Relaxed structures: Immm CsS(011) on Pm-3m SrTiO3(110)

3 cells of CsS(011) on 4 of SrTiO3(110), with [3-11] along [1-12]; the film is strained by +1.4% and −4.2% in the plane and +1.4% along its normal. The learned potential PET-MAD placed the film on the substrate, for up to three pairs of terminations. DFT then relaxed up to 6 Å on each side of the interface, with the rest of the substrate held and the rest of the film rigid, and the same atoms of each slab alone.

The interface (24 Cs, 84 O, 24 S, 28 Sr and 28 Ti atoms), relaxed in r2SCAN+rVV10:
188
Lattice="7.804 5.5182 0 -7.804 5.5182 0 0 0 53.76" pbc="T T F"
O -5.85 4.438 6.67
O -1.948 4.438 6.67
O 1.954 4.438 6.67
O 5.856 4.438 6.67
O 0.002 2.602 7.576
O -3.9 8.12 7.576
O 0.002 8.12 7.576
O 3.904 8.12 7.576
Ti -1.95 3.034 7.699
Ti 1.952 3.034 7.699
Ti -1.95 8.552 7.699
Ti 1.952 8.552 7.699
Sr 0.002 0.075 7.753
Sr -3.901 5.593 7.753
Sr 0.002 5.593 7.753
Sr 3.903 5.593 7.753
O -5.852 6.721 8.989
O -1.95 6.721 8.989
O 1.952 6.721 8.989
O 5.854 6.721 8.989
O -1.952 3.964 9.249
O 1.95 3.964 9.249
O -1.952 9.482 9.249
O 1.951 9.482 9.249
Sr -3.901 2.793 10.523
Sr 0.001 2.793 10.523
Sr 3.903 2.793 10.523
O -3.902 5.502 10.484
O 0 5.502 10.484
O 3.902 5.502 10.484
Ti -5.851 5.583 10.476
Ti -1.949 5.583 10.476
Ti 1.953 5.583 10.476
Ti 5.855 5.583 10.476
Sr 0.001 8.312 10.523
O 0 11.02 10.484
O -1.951 1.38 11.869
O 1.951 1.38 11.869
O -5.853 4.139 11.869
O -1.951 4.139 11.869
O 1.951 4.139 11.869
O 5.853 4.139 11.869
O -1.951 6.898 11.869
O 1.951 6.898 11.869
Sr 0 0 13.249
O -3.902 2.759 13.249
Ti -1.951 2.759 13.249
O 0 2.759 13.249
Ti 1.951 2.759 13.249
O 3.902 2.759 13.249
Sr -3.902 5.518 13.249
Sr 0 5.518 13.249
Sr 3.902 5.518 13.249
Ti -1.951 8.277 13.249
O 0 8.277 13.249
Ti 1.951 8.277 13.249
O -1.951 1.38 14.628
O 1.951 1.38 14.628
O -5.853 4.139 14.628
O -1.951 4.139 14.628
O 1.951 4.139 14.628
O 5.853 4.139 14.628
O -1.951 6.898 14.628
O 1.951 6.898 14.628
O 0 0 16.008
Sr -3.902 2.759 16.008
Sr 0 2.759 16.008
Sr 3.902 2.759 16.008
Ti -5.853 5.518 16.008
O -3.902 5.518 16.008
Ti -1.951 5.518 16.008
O 0 5.518 16.008
Ti 1.951 5.518 16.008
O 3.902 5.518 16.008
Ti 5.853 5.518 16.008
Sr 0 8.277 16.008
O -1.951 1.38 17.387
O 1.951 1.38 17.387
O -5.853 4.139 17.387
O -1.951 4.139 17.387
O 1.951 4.139 17.387
O 5.853 4.139 17.387
O -1.951 6.898 17.387
O 1.951 6.898 17.387
Sr 0 0 18.767
O -3.902 2.759 18.767
Ti -1.951 2.759 18.767
O 0 2.759 18.767
Ti 1.951 2.759 18.767
O 3.902 2.759 18.767
Sr -3.902 5.518 18.767
Sr 0 5.518 18.767
Sr 3.902 5.518 18.767
Ti -1.951 8.277 18.767
O 0 8.277 18.767
Ti 1.951 8.277 18.767
O -5.853 4.181 20.033
O 1.951 4.15 20.11
O -1.949 4.163 20.071
O 5.851 4.162 20.074
O -1.951 1.406 20.224
O 1.952 1.411 20.216
O -1.952 6.925 20.224
O 1.951 6.925 20.234
Sr -3.874 2.765 21.428
Sr -0.031 8.282 21.43
Sr 0.023 2.748 21.485
Sr 3.88 2.748 21.489
O -3.901 5.46 21.515
O 0.003 5.478 21.536
O 3.899 5.476 21.538
Ti -5.854 5.553 21.546
O -0.002 10.98 21.514
Ti -1.959 5.541 21.555
Ti 1.95 5.536 21.557
Ti 5.859 5.54 21.556
O 1.948 9.369 22.577
O -1.907 3.868 22.68
O -1.992 9.388 22.688
O 1.95 3.889 22.784
O -5.852 6.617 23.083
O -1.981 6.602 23.101
O 1.95 6.583 23.124
O 5.883 6.6 23.102
Ti 1.952 8.421 24.079
Ti -1.987 2.909 24.206
O 0.013 8.089 24.211
O 3.89 8.09 24.2
Ti -1.915 8.428 24.215
Ti 1.949 2.926 24.327
Sr 0.016 0.034 24.438
O -0.009 2.558 24.418
Sr -0.016 5.528 24.357
Sr 3.915 5.527 24.355
Sr -3.917 5.555 24.445
O -3.896 8.079 24.422
O -5.851 4.255 25.218
O -1.999 4.274 25.312
O 5.9 4.275 25.321
O 1.947 4.284 25.447
S -5.874 6.238 27.377
S -0.955 6.414 27.358
S 4.786 6.426 27.363
Cs -0.495 3.109 27.516
Cs 4.343 3.12 27.511
Cs 1.914 8.365 27.619
S 1.925 1.692 29.264
S -0.755 7.277 29.272
S 4.587 7.277 29.281
Cs -3.283 5.162 29.632
Cs 7.123 5.166 29.626
Cs 1.918 5.189 29.684
Cs 1.915 1.726 32.628
Cs -0.686 7.244 32.628
Cs 4.516 7.244 32.628
S -3.286 5.029 33.278
S 1.916 5.029 33.278
S -0.685 10.547 33.278
S -0.685 0.993 34.777
S -3.286 6.511 34.777
S 1.917 6.511 34.777
Cs -5.886 4.293 35.427
Cs -0.683 4.293 35.427
Cs 4.519 4.293 35.427
Cs -0.686 0.678 38.362
Cs -3.288 6.196 38.362
Cs 1.915 6.196 38.362
S -0.685 3.98 39.012
S 4.518 3.98 39.012
S 1.917 9.499 39.012
S -5.887 5.463 40.511
S -0.684 5.463 40.511
S 4.518 5.463 40.511
Cs -3.285 3.244 41.161
Cs 1.918 3.244 41.161
Cs -0.683 8.763 41.161
Cs -5.898 5.169 44.096
Cs -0.695 5.169 44.096
Cs 4.507 5.169 44.096
S -3.299 2.985 44.698
S 1.903 2.985 44.698
S -0.698 8.503 44.698
S -3.297 4.378 46.285
S 1.906 4.378 46.285
S -0.696 9.897 46.285
Cs -0.692 2.224 46.888
Cs -3.293 7.742 46.888
Cs 1.909 7.742 46.888

The strained slab of Immm CsS(011) alone (24 Cs and 24 S atoms), relaxed in r2SCAN+rVV10:
48
Lattice="7.804 5.5182 0 -7.804 5.5182 0 0 0 33.6" pbc="T T F"
Cs -0.701 2.545 6.824
Cs -3.302 8.064 6.822
Cs 1.9 8.064 6.823
S -5.903 5.894 7.411
S -0.701 5.894 7.41
S 4.502 5.894 7.41
S 1.901 1.794 8.973
S -0.701 7.313 8.971
S 4.502 7.312 8.973
Cs -3.3 5.119 9.61
Cs 1.901 5.12 9.609
Cs 7.104 5.119 9.61
Cs 1.907 1.534 12.528
Cs -0.694 7.052 12.528
Cs 4.509 7.052 12.528
S -3.294 4.836 13.178
S 1.909 4.836 13.178
S -0.692 10.354 13.178
S -0.692 0.8 14.677
S -3.293 6.319 14.677
S 1.909 6.319 14.677
Cs -0.691 4.1 15.327
Cs 4.512 4.1 15.327
Cs 1.91 9.619 15.327
Cs -3.295 6.004 18.262
Cs 1.907 6.004 18.262
Cs 7.11 6.004 18.262
S -0.692 3.788 18.912
S 4.51 3.788 18.912
S 1.909 9.306 18.912
S -5.895 5.27 20.411
S -0.692 5.27 20.411
S 4.511 5.27 20.411
Cs -3.292 3.052 21.061
Cs 1.91 3.052 21.061
Cs -0.691 8.57 21.061
Cs -5.905 4.977 23.995
Cs -0.703 4.977 23.995
Cs 4.5 4.977 23.995
S -3.307 2.793 24.598
S 1.896 2.793 24.598
S -0.705 8.311 24.598
S -3.305 4.186 26.185
S 1.898 4.186 26.185
S -0.703 9.704 26.185
Cs -0.7 2.032 26.788
Cs -3.301 7.55 26.788
Cs 1.902 7.55 26.788
